Relaxed structures: La2Rh3Zn

In La2Rh3Zn, every Zn atom was replaced by Ag, Cd or Hg. Each began in the structure of La2Rh3Zn, and the atoms and the lattice relaxed within its symmetry.

La2Rh3Zn (R-3m), relaxed in PBEsol (our DFT code):
{"group": "R-3m", "cell": {"a": 5.632, "c": 11.982}, "sites": [["La", "6c", 0, 0, 0.3679], ["Rh", "9d", 0, 0.5, 0.5], ["Zn", "3a", 0, 0, 0]]}

La2Rh3Zn (R-3m), relaxed in vdW-DF3-opt1 (Quantum ESPRESSO):
{"group": "R-3m", "cell": {"a": 5.662, "c": 12.042}, "sites": [["La", "6c", 0, 0, 0.3681], ["Rh", "9d", 0, 0.5, 0.5], ["Zn", "3a", 0, 0, 0]]}

La2Rh3Zn (R-3m), relaxed in r2SCAN+D3(BJ)-ATM (our DFT code):
{"group": "R-3m", "cell": {"a": 5.711, "c": 11.927}, "sites": [["La", "6c", 0, 0, 0.3655], ["Rh", "9d", 0, 0.5, 0.5], ["Zn", "3a", 0, 0, 0]]}

La2Rh3Zn (R-3m), relaxed in HSE06 (our DFT code):
{"group": "R-3m", "cell": {"a": 5.76, "c": 11.863}, "sites": [["La", "6c", 0, 0, 0.3632], ["Rh", "9d", 0, 0.5, 0.5], ["Zn", "3a", 0, 0, 0]]}

La2Rh3Ag (R-3m), relaxed in PBEsol (our DFT code):
{"group": "R-3m", "cell": {"a": 5.488, "c": 13.002}, "sites": [["Ag", "3a", 0, 0, 0], ["La", "6c", 0, 0, 0.376], ["Rh", "9d", 0, 0.5, 0.5]]}

La2Rh3Ag (R-3m), relaxed in vdW-DF3-opt1 (Quantum ESPRESSO):
{"group": "R-3m", "cell": {"a": 5.522, "c": 13.068}, "sites": [["Ag", "3a", 0, 0, 0], ["La", "6c", 0, 0, 0.3757], ["Rh", "9d", 0, 0.5, 0.5]]}

La2Rh3Ag (R-3m), relaxed in r2SCAN+D3(BJ)-ATM (our DFT code):
{"group": "R-3m", "cell": {"a": 5.543, "c": 13.026}, "sites": [["Ag", "3a", 0, 0, 0], ["La", "6c", 0, 0, 0.3753], ["Rh", "9d", 0, 0.5, 0.5]]}

La2Rh3Ag (R-3m), relaxed in HSE06 (our DFT code):
{"group": "R-3m", "cell": {"a": 5.562, "c": 13.001}, "sites": [["Ag", "3a", 0, 0, 0], ["La", "6c", 0, 0, 0.3744], ["Rh", "9d", 0, 0.5, 0.5]]}

La2Rh3Cd (R-3m), relaxed in PBEsol (our DFT code):
{"group": "R-3m", "cell": {"a": 5.664, "c": 12.607}, "sites": [["Cd", "3a", 0, 0, 0], ["La", "6c", 0, 0, 0.3707], ["Rh", "9d", 0, 0.5, 0.5]]}

La2Rh3Cd (R-3m), relaxed in vdW-DF3-opt1 (Quantum ESPRESSO):
{"group": "R-3m", "cell": {"a": 5.696, "c": 12.663}, "sites": [["Cd", "3a", 0, 0, 0], ["La", "6c", 0, 0, 0.3706], ["Rh", "9d", 0, 0.5, 0.5]]}

La2Rh3Cd (R-3m), relaxed in r2SCAN+D3(BJ)-ATM (our DFT code):
{"group": "R-3m", "cell": {"a": 5.757, "c": 12.513}, "sites": [["Cd", "3a", 0, 0, 0], ["La", "6c", 0, 0, 0.3673], ["Rh", "9d", 0, 0.5, 0.5]]}

La2Rh3Cd (R-3m), relaxed in HSE06 (our DFT code):
{"group": "R-3m", "cell": {"a": 5.835, "c": 12.348}, "sites": [["Cd", "3a", 0, 0, 0], ["La", "6c", 0, 0, 0.3625], ["Rh", "9d", 0, 0.5, 0.5]]}

La2Rh3Hg (R-3m), relaxed in PBEsol (our DFT code):
{"group": "R-3m", "cell": {"a": 5.601, "c": 12.91}, "sites": [["Hg", "3a", 0, 0, 0], ["La", "6c", 0, 0, 0.3742], ["Rh", "9d", 0, 0.5, 0.5]]}

La2Rh3Hg (R-3m), relaxed in vdW-DF3-opt1 (Quantum ESPRESSO):
{"group": "R-3m", "cell": {"a": 5.636, "c": 12.974}, "sites": [["Hg", "3a", 0, 0, 0], ["La", "6c", 0, 0, 0.3739], ["Rh", "9d", 0, 0.5, 0.5]]}

La2Rh3Hg (R-3m), relaxed in r2SCAN+D3(BJ)-ATM (our DFT code):
{"group": "R-3m", "cell": {"a": 5.669, "c": 12.897}, "sites": [["Hg", "3a", 0, 0, 0], ["La", "6c", 0, 0, 0.3723], ["Rh", "9d", 0, 0.5, 0.5]]}

La2Rh3Hg (R-3m), relaxed in HSE06 (our DFT code):
{"group": "R-3m", "cell": {"a": 5.734, "c": 12.71}, "sites": [["Hg", "3a", 0, 0, 0], ["La", "6c", 0, 0, 0.3676], ["Rh", "9d", 0, 0.5, 0.5]]}

La2Rh3Cd (R-3m), held on the lattice of La2Rh3Zn, relaxed in r2SCAN (our DFT code):
{"group": "R-3m", "cell": {"a": 5.734, "c": 11.957}, "sites": [["Cd", "3a", 0, 0, 0], ["La", "6c", 0, 0, 0.3666], ["Rh", "9d", 0, 0.5, 0.5]]}

La2Rh3Cd (R-3m), held on the lattice of La2Rh3Zn, relaxed in PBEsol (our DFT code):
{"group": "R-3m", "cell": {"a": 5.632, "c": 11.982}, "sites": [["Cd", "3a", 0, 0, 0], ["La", "6c", 0, 0, 0.3693], ["Rh", "9d", 0, 0.5, 0.5]]}

La2Rh3Cd (R-3m), held on the lattice of La2Rh3Zn, relaxed in vdW-DF3-opt1 (Quantum ESPRESSO):
{"group": "R-3m", "cell": {"a": 5.663, "c": 12.04}, "sites": [["Cd", "3a", 0, 0, 0], ["La", "6c", 0, 0, 0.3694], ["Rh", "9d", 0, 0.5, 0.5]]}

La2Rh3Cd (R-3m), held on the lattice of La2Rh3Zn, relaxed in r2SCAN+D3(BJ)-ATM (our DFT code):
{"group": "R-3m", "cell": {"a": 5.711, "c": 11.927}, "sites": [["Cd", "3a", 0, 0, 0], ["La", "6c", 0, 0, 0.367], ["Rh", "9d", 0, 0.5, 0.5]]}

La2Rh3Cd (R-3m), held on the lattice of La2Rh3Zn, relaxed in HSE06 (our DFT code):
{"group": "R-3m", "cell": {"a": 5.76, "c": 11.863}, "sites": [["Cd", "3a", 0, 0, 0], ["La", "6c", 0, 0, 0.3645], ["Rh", "9d", 0, 0.5, 0.5]]}
